Relaxed structures from a DFT study of these cases:
- a 2-atom Pt cluster on Si(111), with one CH3 on each top Si atom
- a single Pt adatom on Si(111), with one CH3 on each top Si atom
- a 3-atom Pt cluster on Si(111), with one CH3 on each top Si atom
- a 4-atom Pt cluster on Si(111), with one CH3 on each top Si atom
- a 5-atom Pt cluster on Si(111), with one CH3 on each top Si atom
- a 6-atom Pt cluster on Si(111), with one CH3 on each top Si atom

They can include metastable forms and reference structures, such as a clean host or a free molecule. Learned potentials proposed many of the starting structures, and made any amorphous part.

A slab (C9H36PtSi54), relaxed in r2SCAN+rVV10 with the first 27 atoms held:
100
Lattice="11.531 0 0 -5.7655 9.9861 0 0 0 29.4" pbc="T T F"
H 1.919 1.111 2
H 5.762 1.111 2
H 9.606 1.111 2
H -0.003 4.44 2
H 3.841 4.44 2
H 7.684 4.44 2
H -1.925 7.769 2
H 1.919 7.769 2
H 5.762 7.769 2
Si 1.919 1.111 3.496
Si 5.762 1.111 3.496
Si 9.606 1.111 3.496
Si -0.003 4.44 3.496
Si 3.841 4.44 3.496
Si 7.684 4.44 3.496
Si -1.925 7.769 3.496
Si 1.919 7.769 3.496
Si 5.762 7.769 3.496
Si 3.841 0.002 4.28
Si 7.684 0.002 4.28
Si 11.528 0.002 4.28
Si 1.919 3.33 4.28
Si 5.762 3.33 4.28
Si 9.606 3.33 4.28
Si -0.003 6.659 4.28
Si 3.841 6.659 4.28
Si 7.684 6.659 4.28
Si 7.68 0 6.628
Si 11.519 0.007 6.63
Si -1.928 3.337 6.628
Si 1.914 3.337 6.638
Si 5.767 3.324 6.619
Si -3.827 6.673 6.614
Si 3.833 6.658 6.64
Si -1.929 9.962 6.613
Si 0.024 6.645 6.654
Si 3.838 2.196 7.349
Si 5.783 5.557 7.349
Si -0.011 2.228 7.415
Si 7.685 2.22 7.407
Si -1.921 5.555 7.416
Si -3.859 8.884 7.417
Si -0.005 8.875 7.415
Si 3.834 8.88 7.42
Si 1.944 5.534 7.515
Si 3.826 2.146 9.678
Si 5.824 5.602 9.679
Si -0.026 2.246 9.764
Si 7.672 2.23 9.754
Si -1.959 5.57 9.765
Si -3.876 8.899 9.768
Si -0.035 8.9 9.764
Si 3.813 8.893 9.771
Si 1.856 5.589 9.932
Si 3.977 4.364 10.312
Si 5.746 1.129 10.538
Si 7.667 4.445 10.542
Si 5.735 7.781 10.549
Si 1.888 1.133 10.55
Si 9.591 1.126 10.554
Si -0.079 4.448 10.595
Si -1.956 7.79 10.557
Si 1.877 7.839 10.59
Pt 2.957 4.869 12.152
C 1.881 1.154 12.447
C 5.606 1.282 12.425
C 7.552 4.461 12.443
C 5.728 7.679 12.441
C 9.568 1.144 12.459
C -0.213 4.432 12.495
C -1.947 7.803 12.462
C 1.814 7.994 12.482
H 5.697 2.331 12.714
H 4.627 0.94 12.762
H 0.866 1.008 12.822
H 8.546 1.079 12.834
H 2.246 2.122 12.802
H 10.008 2.063 12.847
H -1.253 4.322 12.81
H 6.504 4.459 12.756
H 6.533 7.036 12.797
H 4.788 7.238 12.778
H -1.506 8.726 12.842
H 1.911 9.039 12.779
H 10.126 0.3 12.87
H 2.509 0.364 12.864
H 0.373 3.62 12.928
H 8.038 3.584 12.875
H 0.164 5.37 12.911
H 8.027 5.35 12.86
H -1.368 6.968 12.858
H 0.864 7.623 12.871
H -2.961 7.727 12.858
H 5.851 8.662 12.898
H 6.366 0.709 12.956
H 2.621 7.429 12.953
C 3.584 4.511 14.051
H 3.843 3.464 14.215
H 4.431 5.145 14.326
H 2.726 4.767 14.689

A slab (C9H36PtSi54), relaxed in PBEsol with the first 27 atoms held:
100
Lattice="11.531 0 0 -5.7655 9.9861 0 0 0 29.4" pbc="T T F"
H 1.919 1.111 2
H 5.762 1.111 2
H 9.606 1.111 2
H -0.003 4.44 2
H 3.841 4.44 2
H 7.684 4.44 2
H -1.925 7.769 2
H 1.919 7.769 2
H 5.762 7.769 2
Si 1.919 1.111 3.496
Si 5.762 1.111 3.496
Si 9.606 1.111 3.496
Si -0.003 4.44 3.496
Si 3.841 4.44 3.496
Si 7.684 4.44 3.496
Si -1.925 7.769 3.496
Si 1.919 7.769 3.496
Si 5.762 7.769 3.496
Si 3.841 0.002 4.28
Si 7.684 0.002 4.28
Si 11.528 0.002 4.28
Si 1.919 3.33 4.28
Si 5.762 3.33 4.28
Si 9.606 3.33 4.28
Si -0.003 6.659 4.28
Si 3.841 6.659 4.28
Si 7.684 6.659 4.28
Si 11.518 0.007 6.627
Si -1.927 3.338 6.623
Si 1.916 3.338 6.635
Si 5.768 3.323 6.615
Si -3.821 6.676 6.609
Si 3.832 6.657 6.637
Si -1.929 9.954 6.608
Si 1.914 9.985 6.624
Si 0.034 6.639 6.652
Si 3.84 2.191 7.335
Si 5.786 5.559 7.334
Si -0.01 2.229 7.407
Si 7.687 2.219 7.399
Si -1.916 5.556 7.409
Si -3.861 8.885 7.415
Si -0.004 8.87 7.409
Si 3.834 8.88 7.413
Si 1.952 5.529 7.529
Si 3.823 2.137 9.661
Si 7.671 2.231 9.741
Si 5.829 5.613 9.66
Si -0.028 2.25 9.752
Si -1.966 5.571 9.755
Si -3.881 8.903 9.765
Si -0.041 8.902 9.754
Si 3.807 8.897 9.761
Si 1.847 5.596 9.946
Si 3.981 4.363 10.263
Si 1.883 1.139 10.541
Si 5.747 1.13 10.526
Si 9.591 1.13 10.543
Si 7.661 4.445 10.53
Si -1.961 7.791 10.548
Si 5.727 7.787 10.54
Si -0.088 4.449 10.591
Si 1.871 7.847 10.586
Pt 2.94 4.865 12.102
C 1.893 1.188 12.435
C 9.578 1.154 12.447
C 5.62 1.272 12.413
C 7.544 4.462 12.429
C 5.705 7.662 12.429
C -0.23 4.437 12.489
C -1.953 7.798 12.452
C 1.811 7.989 12.478
H 5.673 2.331 12.709
H 6.488 4.424 12.744
H 4.776 7.154 12.739
H 4.651 0.883 12.762
H 0.879 1.01 12.827
H 8.554 1.039 12.832
H 9.98 2.106 12.827
H 2.23 2.189 12.761
H -1.282 4.341 12.801
H 7.992 5.378 12.844
H -1.333 6.979 12.848
H 6.548 7.056 12.791
H -1.547 8.747 12.837
H 1.917 9.039 12.79
H 10.186 0.334 12.858
H 2.562 0.425 12.862
H 6.418 0.719 12.931
H 0.353 3.613 12.927
H 8.066 3.596 12.866
H 0.162 5.38 12.904
H 2.626 7.402 12.934
H 0.853 7.612 12.865
H -2.972 7.678 12.85
H 5.761 8.654 12.903
C 3.487 4.547 14.029
H 3.771 3.499 14.22
H 4.315 5.208 14.338
H 2.592 4.787 14.64

A slab (C9H36PtSi54), relaxed in rev-vdW-DF2 with the first 27 atoms held:
100
Lattice="11.531 0 0 -5.7655 9.9861 0 0 0 29.4" pbc="T T F"
H 1.919 1.111 2
H 5.762 1.111 2
H 9.606 1.111 2
H -0.003 4.44 2
H 3.841 4.44 2
H 7.684 4.44 2
H -1.925 7.769 2
H 1.919 7.769 2
H 5.762 7.769 2
Si 1.919 1.111 3.496
Si 5.762 1.111 3.496
Si 9.606 1.111 3.496
Si -0.003 4.44 3.496
Si 3.841 4.44 3.496
Si 7.684 4.44 3.496
Si -1.925 7.769 3.496
Si 1.919 7.769 3.496
Si 5.762 7.769 3.496
Si 3.841 0.002 4.28
Si 7.684 0.002 4.28
Si 11.528 0.002 4.28
Si 1.919 3.33 4.28
Si 5.762 3.33 4.28
Si 9.606 3.33 4.28
Si -0.003 6.659 4.28
Si 3.841 6.659 4.28
Si 7.684 6.659 4.28
Si 7.68 0 6.635
Si 11.519 0.007 6.638
Si -1.928 3.338 6.635
Si 1.914 3.339 6.646
Si 5.767 3.324 6.626
Si -3.824 6.675 6.62
Si 3.832 6.657 6.649
Si -1.929 9.958 6.619
Si 0.027 6.643 6.663
Si -0.011 2.228 7.431
Si 3.838 2.193 7.36
Si 7.686 2.22 7.422
Si -1.919 5.555 7.433
Si 5.785 5.559 7.361
Si -3.859 8.884 7.434
Si -0.004 8.873 7.432
Si 3.834 8.88 7.436
Si 1.946 5.533 7.543
Si 3.824 2.139 9.696
Si 5.83 5.608 9.696
Si -0.027 2.247 9.787
Si 7.671 2.23 9.775
Si -1.958 5.569 9.789
Si -3.877 8.899 9.793
Si -0.035 8.898 9.787
Si 3.811 8.893 9.794
Si 1.86 5.587 9.975
Si 3.984 4.361 10.323
Si 1.885 1.133 10.58
Si 5.746 1.129 10.566
Si 9.591 1.127 10.583
Si -0.08 4.446 10.632
Si 7.666 4.445 10.57
Si -1.956 7.79 10.587
Si 1.877 7.84 10.627
Si 5.733 7.785 10.579
Pt 2.991 4.856 12.2
C 9.57 1.147 12.497
C 1.881 1.157 12.486
C 5.607 1.287 12.462
C -0.227 4.43 12.54
C 7.54 4.459 12.479
C 5.722 7.685 12.48
C -1.944 7.802 12.501
C 1.813 8.002 12.528
H 5.665 2.346 12.75
H 4.635 0.909 12.808
H 2.228 2.143 12.836
H 6.484 4.436 12.789
H 6.548 7.061 12.845
H 4.785 7.217 12.815
H 1.891 9.056 12.827
H 10.15 0.31 12.91
H 2.532 0.379 12.906
H 0.863 0.989 12.866
H 8.542 1.06 12.877
H 9.993 2.083 12.886
H 8.046 3.586 12.917
H -1.278 4.335 12.852
H 7.999 5.365 12.901
H -1.341 6.975 12.898
H 0.865 7.609 12.921
H -2.962 7.703 12.903
H -1.52 8.742 12.883
H 5.817 8.68 12.937
H 6.395 0.737 12.993
H 0.348 3.604 12.979
H 0.165 5.369 12.961
H 2.638 7.447 12.998
C 3.607 4.502 14.114
H 3.882 3.45 14.28
H 4.449 5.153 14.398
H 2.732 4.746 14.748

A slab (C9H36Pt2Si54, net moment 2 μB), relaxed in r2SCAN+rVV10 with the first 27 atoms held:
101
Lattice="11.531 0 0 -5.7655 9.9861 0 0 0 29.4" pbc="T T F"
H 1.919 1.111 2
H 5.762 1.111 2
H 9.606 1.111 2
H -0.003 4.44 2
H 3.841 4.44 2
H 7.684 4.44 2
H -1.925 7.769 2
H 1.919 7.769 2
H 5.762 7.769 2
Si 1.919 1.111 3.496
Si 5.762 1.111 3.496
Si 9.606 1.111 3.496
Si -0.003 4.44 3.496
Si 3.841 4.44 3.496
Si 7.684 4.44 3.496
Si -1.925 7.769 3.496
Si 1.919 7.769 3.496
Si 5.762 7.769 3.496
Si 3.841 0.002 4.28
Si 7.684 0.002 4.28
Si 11.528 0.002 4.28
Si 1.919 3.33 4.28
Si 5.762 3.33 4.28
Si 9.606 3.33 4.28
Si -0.003 6.659 4.28
Si 3.841 6.659 4.28
Si 7.684 6.659 4.28
Si 3.838 0.004 6.633
Si 7.679 0.005 6.633
Si 11.527 0.002 6.632
Si 1.921 3.333 6.631
Si 5.759 3.333 6.632
Si 9.604 3.335 6.633
Si -0.006 6.661 6.633
Si 3.836 6.654 6.629
Si 7.681 6.661 6.633
Si -0.004 2.225 7.416
Si 3.838 2.223 7.429
Si 7.679 2.227 7.425
Si -1.93 5.554 7.427
Si 1.911 5.551 7.428
Si 5.757 5.553 7.423
Si -3.851 8.881 7.426
Si -0.009 8.881 7.428
Si 3.834 8.875 7.41
Si 0.012 2.237 9.767
Si 3.84 2.227 9.783
Si 7.667 2.24 9.781
Si 1.912 5.55 9.781
Si -1.932 5.558 9.78
Si 5.756 5.552 9.774
Si -3.85 8.883 9.778
Si -0.01 8.886 9.781
Si 3.834 8.853 9.759
Si 9.605 1.104 10.484
Si 1.917 1.114 10.58
Si 5.756 1.116 10.588
Si 3.834 4.446 10.581
Si -0.017 4.45 10.585
Si 7.676 4.46 10.587
Si -1.932 7.776 10.582
Si 1.904 7.77 10.578
Si 5.76 7.771 10.574
C 9.623 1.044 12.414
C 1.914 1.115 12.484
C 5.761 1.119 12.492
C -0.023 4.435 12.487
C 3.828 4.444 12.484
C 7.641 4.504 12.482
C -1.94 7.78 12.486
C 1.897 7.759 12.482
C 5.738 7.781 12.478
H 8.559 0.932 12.724
H 10.073 2.029 12.714
H 10.227 0.207 12.771
H 2.532 0.304 12.872
H 6.346 0.287 12.889
H 0.908 0.989 12.888
H 4.748 1.025 12.887
H 6.19 2.041 12.89
H 2.311 2.054 12.875
H 0.609 3.635 12.877
H 4.443 3.632 12.877
H 8.258 3.72 12.938
H -1.027 4.286 12.89
H 2.816 4.319 12.873
H 6.627 4.373 12.863
H 0.357 5.378 12.884
H 4.224 5.381 12.877
H 8.015 5.461 12.853
H -1.362 6.944 12.883
H 2.517 6.949 12.87
H 6.339 6.964 12.881
H 0.884 7.616 12.863
H -2.957 7.695 12.874
H 4.722 7.666 12.862
H -1.509 8.703 12.876
H 2.274 8.695 12.895
H 6.144 8.714 12.872
Pt 9.192 1.868 14.509
Pt 8.649 2.975 16.459

A slab (C9H36Pt2Si54, net moment 2 μB), relaxed in r2SCAN+rVV10 with the first 27 atoms held:
101
Lattice="11.531 0 0 -5.7655 9.9861 0 0 0 29.4" pbc="T T F"
H 1.919 1.111 2
H 5.762 1.111 2
H 9.606 1.111 2
H -0.003 4.44 2
H 3.841 4.44 2
H 7.684 4.44 2
H -1.925 7.769 2
H 1.919 7.769 2
H 5.762 7.769 2
Si 1.919 1.111 3.496
Si 5.762 1.111 3.496
Si 9.606 1.111 3.496
Si -0.003 4.44 3.496
Si 3.841 4.44 3.496
Si 7.684 4.44 3.496
Si -1.925 7.769 3.496
Si 1.919 7.769 3.496
Si 5.762 7.769 3.496
Si 3.841 0.002 4.28
Si 7.684 0.002 4.28
Si 11.528 0.002 4.28
Si 1.919 3.33 4.28
Si 5.762 3.33 4.28
Si 9.606 3.33 4.28
Si -0.003 6.659 4.28
Si 3.841 6.659 4.28
Si 7.684 6.659 4.28
Si 3.838 0.003 6.633
Si 7.68 0.001 6.633
Si 11.527 0.002 6.633
Si -1.925 3.334 6.633
Si 1.919 3.333 6.632
Si 5.755 3.335 6.629
Si -0.006 6.66 6.633
Si 3.837 6.657 6.632
Si 7.682 6.661 6.633
Si -0.004 2.224 7.42
Si 3.836 2.222 7.426
Si 7.675 2.227 7.41
Si -1.93 5.553 7.426
Si 1.912 5.552 7.429
Si 5.758 5.553 7.426
Si -3.851 8.88 7.428
Si -0.009 8.88 7.427
Si 3.836 8.877 7.419
Si 0.012 2.235 9.774
Si 3.833 2.227 9.779
Si 7.653 2.242 9.758
Si -1.929 5.557 9.78
Si 1.915 5.554 9.784
Si 5.753 5.557 9.778
Si -3.851 8.883 9.781
Si -0.01 8.881 9.78
Si 3.835 8.864 9.772
Si 9.589 1.125 10.481
Si 1.917 1.111 10.589
Si 5.75 1.113 10.576
Si -0.012 4.449 10.583
Si 3.834 4.445 10.581
Si 7.676 4.455 10.576
Si -1.933 7.775 10.582
Si 1.907 7.774 10.585
Si 5.761 7.774 10.586
C 9.544 1.148 12.412
C 1.948 1.108 12.488
C 5.766 1.115 12.48
C -0.022 4.428 12.488
C 3.828 4.439 12.484
C 7.666 4.448 12.48
C -1.933 7.768 12.485
C 1.908 7.763 12.489
C 5.758 7.75 12.486
H 10.19 0.251 12.662
H 9.978 2.105 12.743
H 8.517 1.026 12.765
H 2.59 0.308 12.86
H 6.374 0.296 12.87
H 0.957 0.953 12.929
H 4.758 0.997 12.88
H 2.333 2.052 12.876
H 6.17 2.051 12.871
H 0.57 3.598 12.879
H 4.444 3.627 12.874
H 8.274 3.636 12.883
H -1.037 4.325 12.877
H 2.817 4.306 12.872
H 6.653 4.329 12.867
H 0.392 5.353 12.891
H 4.219 5.377 12.88
H 8.065 5.385 12.873
H -1.332 6.944 12.873
H 2.505 6.934 12.873
H 6.373 6.931 12.863
H 4.75 7.616 12.883
H -2.945 7.661 12.88
H 0.894 7.653 12.878
H -1.52 8.698 12.88
H 2.324 8.684 12.903
H 6.147 8.679 12.91
Pt 10.307 0.703 14.533
Pt 11.321 0.057 16.504

A slab (C9H36Pt2Si54, net moment 2 μB), relaxed in r2SCAN+rVV10 with the first 27 atoms held:
101
Lattice="11.531 0 0 -5.7655 9.9861 0 0 0 29.4" pbc="T T F"
H 1.919 1.111 2
H 5.762 1.111 2
H 9.606 1.111 2
H -0.003 4.44 2
H 3.841 4.44 2
H 7.684 4.44 2
H -1.925 7.769 2
H 1.919 7.769 2
H 5.762 7.769 2
Si 1.919 1.111 3.496
Si 5.762 1.111 3.496
Si 9.606 1.111 3.496
Si -0.003 4.44 3.496
Si 3.841 4.44 3.496
Si 7.684 4.44 3.496
Si -1.925 7.769 3.496
Si 1.919 7.769 3.496
Si 5.762 7.769 3.496
Si 3.841 0.002 4.28
Si 7.684 0.002 4.28
Si 11.528 0.002 4.28
Si 1.919 3.33 4.28
Si 5.762 3.33 4.28
Si 9.606 3.33 4.28
Si -0.003 6.659 4.28
Si 3.841 6.659 4.28
Si 7.684 6.659 4.28
Si 3.837 0 6.632
Si 7.681 0.004 6.633
Si 11.526 0.003 6.633
Si 1.915 3.33 6.633
Si 5.761 3.33 6.633
Si 9.603 3.331 6.633
Si -3.845 6.663 6.632
Si -0.011 6.663 6.629
Si 3.84 6.663 6.633
Si -0.009 2.223 7.427
Si 3.836 2.22 7.42
Si 7.68 2.223 7.428
Si -1.93 5.55 7.428
Si 1.91 5.555 7.409
Si 5.762 5.553 7.418
Si -3.853 8.881 7.429
Si -0.008 8.881 7.425
Si 3.836 8.883 7.426
Si -0.009 2.223 9.781
Si 3.835 2.207 9.774
Si 7.679 2.225 9.781
Si -1.934 5.555 9.781
Si 1.887 5.571 9.758
Si 5.777 5.566 9.771
Si -3.85 8.884 9.783
Si -0.012 8.885 9.777
Si 3.836 8.887 9.779
Si 3.825 4.456 10.478
Si 1.908 1.117 10.587
Si 5.761 1.115 10.586
Si 9.598 1.118 10.582
Si -0.015 4.442 10.577
Si 7.68 4.44 10.589
Si -1.932 7.773 10.581
Si 1.911 7.783 10.576
Si 5.753 7.78 10.581
C 3.795 4.485 12.409
C 1.908 1.103 12.491
C 5.76 1.085 12.486
C 9.597 1.112 12.486
C 0.005 4.442 12.481
C 7.701 4.435 12.49
C -1.938 7.766 12.484
C 1.9 7.776 12.48
C 5.742 7.76 12.486
H 4.461 3.598 12.647
H 4.216 5.442 12.746
H 2.767 4.346 12.759
H 2.499 0.269 12.873
H 6.375 0.264 12.859
H 10.192 0.284 12.874
H 0.894 1 12.88
H 4.753 0.953 12.885
H 8.584 1.012 12.88
H 2.333 2.018 12.909
H 6.152 2.012 12.913
H 10.017 2.038 12.88
H 0.62 3.629 12.87
H 8.351 3.642 12.864
H -1.002 4.316 12.883
H 6.711 4.269 12.925
H 0.402 5.381 12.871
H 8.076 5.384 12.879
H 6.335 6.931 12.877
H -1.324 6.953 12.874
H 2.507 6.963 12.882
H -2.95 7.635 12.872
H 0.887 7.657 12.866
H 4.727 7.658 12.874
H -1.546 8.704 12.882
H 2.3 8.712 12.873
H 6.157 8.685 12.889
Pt 4.397 3.896 14.544
Pt 5.206 3.072 16.543

A slab (C9H36Pt2Si54, net moment 2 μB), relaxed in r2SCAN+rVV10 with the first 27 atoms held:
101
Lattice="11.531 0 0 -5.7655 9.9861 0 0 0 29.4" pbc="T T F"
H 1.919 1.111 2
H 5.762 1.111 2
H 9.606 1.111 2
H -0.003 4.44 2
H 3.841 4.44 2
H 7.684 4.44 2
H -1.925 7.769 2
H 1.919 7.769 2
H 5.762 7.769 2
Si 1.919 1.111 3.496
Si 5.762 1.111 3.496
Si 9.606 1.111 3.496
Si -0.003 4.44 3.496
Si 3.841 4.44 3.496
Si 7.684 4.44 3.496
Si -1.925 7.769 3.496
Si 1.919 7.769 3.496
Si 5.762 7.769 3.496
Si 3.841 0.002 4.28
Si 7.684 0.002 4.28
Si 11.528 0.002 4.28
Si 1.919 3.33 4.28
Si 5.762 3.33 4.28
Si 9.606 3.33 4.28
Si -0.003 6.659 4.28
Si 3.841 6.659 4.28
Si 7.684 6.659 4.28
Si 3.844 0.001 6.626
Si 7.685 0.003 6.628
Si 11.525 0.002 6.628
Si 1.916 3.332 6.629
Si 5.768 3.334 6.625
Si 9.605 3.329 6.628
Si -0.003 6.659 6.628
Si 3.84 6.661 6.628
Si 7.683 6.653 6.625
Si -0.005 2.22 7.418
Si 3.845 2.225 7.398
Si 7.685 2.221 7.415
Si -1.925 5.549 7.41
Si 1.92 5.551 7.412
Si 5.76 5.551 7.416
Si -3.846 8.874 7.397
Si -0.001 8.877 7.412
Si 3.84 8.88 7.418
Si 3.866 2.232 9.743
Si -3.843 8.848 9.741
Si -0.018 2.226 9.772
Si 7.691 2.222 9.763
Si -1.925 5.544 9.757
Si 5.762 5.548 9.767
Si 1.918 5.55 9.76
Si 0.002 8.876 9.76
Si 3.84 8.883 9.767
Si 1.935 1.101 10.457
Si 5.771 1.108 10.551
Si 9.6 1.108 10.582
Si -0.002 4.448 10.559
Si 3.836 4.443 10.56
Si 7.685 4.44 10.558
Si -1.916 7.762 10.55
Si 1.922 7.767 10.557
Si 5.759 7.769 10.555
C 2.017 1.091 12.382
C 5.752 1.112 12.457
C 9.555 1.125 12.48
C 7.679 4.448 12.462
C -0.014 4.479 12.459
C 3.843 4.462 12.465
C -1.923 7.756 12.455
C 1.916 7.767 12.461
C 5.775 7.797 12.458
H 1.346 0.274 12.732
H 3.039 0.937 12.732
H 1.652 2.127 12.652
H 5.175 0.272 12.848
H 5.313 2.033 12.845
H -0.447 5.412 12.825
H 3.477 5.42 12.836
H 7.267 5.383 12.846
H -2.517 6.927 12.842
H -0.91 7.653 12.848
H 6.787 7.676 12.85
H 1.489 8.694 12.85
H 5.379 8.739 12.841
H 8.948 0.305 12.869
H 6.763 1.031 12.858
H 10.553 1.032 12.927
H 9.133 2.06 12.855
H 7.072 3.63 12.854
H -0.595 3.654 12.875
H 3.207 3.684 12.895
H 4.852 4.318 12.854
H 8.688 4.336 12.86
H 0.995 4.398 12.869
H 1.328 6.936 12.852
H 5.163 6.991 12.868
H 2.929 7.677 12.857
H -2.342 8.68 12.859
Pt 1.07 1.523 14.418
Pt -0.249 2.127 16.216

A slab (C9H36Pt2Si54, net moment 2 μB), relaxed in r2SCAN+rVV10 with the first 27 atoms held:
101
Lattice="11.531 0 0 -5.7655 9.9861 0 0 0 29.4" pbc="T T F"
H 1.919 1.111 2
H 5.762 1.111 2
H 9.606 1.111 2
H -0.003 4.44 2
H 3.841 4.44 2
H 7.684 4.44 2
H -1.925 7.769 2
H 1.919 7.769 2
H 5.762 7.769 2
Si 1.919 1.111 3.496
Si 5.762 1.111 3.496
Si 9.606 1.111 3.496
Si -0.003 4.44 3.496
Si 3.841 4.44 3.496
Si 7.684 4.44 3.496
Si -1.925 7.769 3.496
Si 1.919 7.769 3.496
Si 5.762 7.769 3.496
Si 3.841 0.002 4.28
Si 7.684 0.002 4.28
Si 11.528 0.002 4.28
Si 1.919 3.33 4.28
Si 5.762 3.33 4.28
Si 9.606 3.33 4.28
Si -0.003 6.659 4.28
Si 3.841 6.659 4.28
Si 7.684 6.659 4.28
Si 3.838 0.001 6.631
Si 7.681 0 6.631
Si 11.526 -0.001 6.631
Si -1.925 3.333 6.629
Si 1.924 3.331 6.627
Si 5.757 3.334 6.629
Si -0.005 6.659 6.63
Si 3.838 6.659 6.63
Si 7.682 6.66 6.631
Si 0.001 2.223 7.399
Si 3.841 2.219 7.417
Si 7.68 2.224 7.401
Si 1.917 5.548 7.411
Si -1.927 5.552 7.413
Si 5.76 5.552 7.415
Si -3.849 8.878 7.416
Si -0.007 8.878 7.415
Si 3.837 8.877 7.416
Si 0.018 2.237 9.747
Si 3.842 2.222 9.77
Si 7.662 2.237 9.75
Si -1.928 5.555 9.764
Si 1.92 5.551 9.76
Si 5.756 5.554 9.767
Si -3.852 8.878 9.768
Si -0.007 8.876 9.767
Si 3.833 8.864 9.771
Si 9.607 1.127 10.465
Si 1.921 1.109 10.558
Si 5.761 1.106 10.56
Si -0.005 4.449 10.552
Si 3.837 4.441 10.559
Si 7.681 4.45 10.555
Si -1.93 7.771 10.559
Si 1.905 7.762 10.565
Si 5.761 7.77 10.568
C 9.639 1.19 12.392
C 1.933 1.111 12.462
C 5.785 1.108 12.464
C -0.01 4.433 12.457
C 3.834 4.44 12.462
C 7.673 4.447 12.459
C 1.878 7.715 12.462
C -1.936 7.764 12.463
C 5.758 7.761 12.471
H 10.312 0.339 12.683
H 8.582 1.05 12.722
H 10.039 2.141 12.748
H 2.571 0.312 12.844
H 0.585 3.606 12.848
H -1.025 4.333 12.847
H 6.661 4.316 12.845
H 2.479 6.888 12.846
H 0.859 7.587 12.832
H -2.952 7.664 12.848
H 6.422 0.314 12.86
H 0.936 0.959 12.879
H 4.782 0.956 12.866
H 2.315 2.057 12.851
H 6.156 2.057 12.855
H 4.448 3.628 12.855
H 8.289 3.643 12.865
H 2.822 4.311 12.85
H 0.407 5.359 12.857
H 4.225 5.379 12.859
H 8.059 5.39 12.851
H -1.345 6.935 12.854
H 6.345 6.926 12.858
H 4.745 7.671 12.871
H 2.276 8.63 12.916
H -1.516 8.689 12.862
H 6.183 8.68 12.879
Pt 9.386 0.252 14.469
Pt 3.303 8.983 16.381

A slab (C9H36Pt2Si54), relaxed in r2SCAN+rVV10 with the first 27 atoms held:
101
Lattice="11.531 0 0 -5.7655 9.9861 0 0 0 29.4" pbc="T T F"
H 1.919 1.111 2
H 5.762 1.111 2
H 9.606 1.111 2
H -0.003 4.44 2
H 3.841 4.44 2
H 7.684 4.44 2
H -1.925 7.769 2
H 1.919 7.769 2
H 5.762 7.769 2
Si 1.919 1.111 3.496
Si 5.762 1.111 3.496
Si 9.606 1.111 3.496
Si -0.003 4.44 3.496
Si 3.841 4.44 3.496
Si 7.684 4.44 3.496
Si -1.925 7.769 3.496
Si 1.919 7.769 3.496
Si 5.762 7.769 3.496
Si 3.841 0.002 4.28
Si 7.684 0.002 4.28
Si 11.528 0.002 4.28
Si 1.919 3.33 4.28
Si 5.762 3.33 4.28
Si 9.606 3.33 4.28
Si -0.003 6.659 4.28
Si 3.841 6.659 4.28
Si 7.684 6.659 4.28
Si 0.017 0.012 6.632
Si 3.846 0 6.623
Si 7.689 0.001 6.641
Si 1.933 3.341 6.618
Si 5.758 3.329 6.621
Si 9.606 3.33 6.629
Si -0.01 6.655 6.627
Si 3.838 6.675 6.635
Si 7.682 6.657 6.628
Si 0.014 2.236 7.393
Si 3.843 2.216 7.405
Si 7.678 2.224 7.415
Si -1.931 5.545 7.417
Si 5.753 5.548 7.397
Si 1.916 5.556 7.407
Si -3.836 8.876 7.413
Si -0.003 8.873 7.412
Si 3.864 8.9 7.438
Si 0.026 2.24 9.735
Si 3.821 2.2 9.749
Si 5.733 5.499 9.735
Si 7.626 2.217 9.771
Si -1.946 5.535 9.767
Si 1.896 5.527 9.751
Si 3.784 8.805 9.816
Si -3.857 8.876 9.759
Si -0.037 8.856 9.757
Si 9.612 1.156 10.438
Si 3.811 4.413 10.547
Si 1.91 1.098 10.572
Si 5.725 1.079 10.565
Si -0.019 4.438 10.561
Si 7.657 4.442 10.568
Si -1.951 7.749 10.557
Si 1.849 7.723 10.575
Si 5.798 7.712 10.554
Pt 4.576 9.648 12.108
H 9.626 2.616 12.223
C 3.798 4.404 12.448
C 5.675 7.899 12.393
C 1.996 1.133 12.468
C 5.694 1.057 12.466
C 9.291 1.598 12.468
C 0.029 4.42 12.464
C 7.522 4.6 12.454
C -1.922 7.706 12.458
C 1.817 7.706 12.471
H 8.204 1.579 12.565
H 7.427 5.657 12.71
H 2.492 0.234 12.842
H 4.686 0.846 12.825
H 2.554 2.001 12.82
H 0.518 3.519 12.839
H 4.404 3.587 12.842
H 6.62 4.102 12.814
H 2.783 4.281 12.827
H 0.573 5.286 12.843
H 4.197 5.336 12.849
H -1.319 6.868 12.811
H 0.82 7.466 12.843
H 6.362 0.292 12.864
H 0.996 1.161 12.912
H 6.001 2.016 12.885
H -0.97 4.441 12.901
H 2.521 6.971 12.866
H 5.094 7.145 12.924
H -2.927 7.576 12.859
H 6.593 8.103 12.941
H -1.504 8.622 12.876
H 2.112 8.678 12.872
H 8.37 4.188 13.001
H 4.906 9.66 13.772
Pt 10.067 1.269 14.248
H 9.649 2.535 15.108
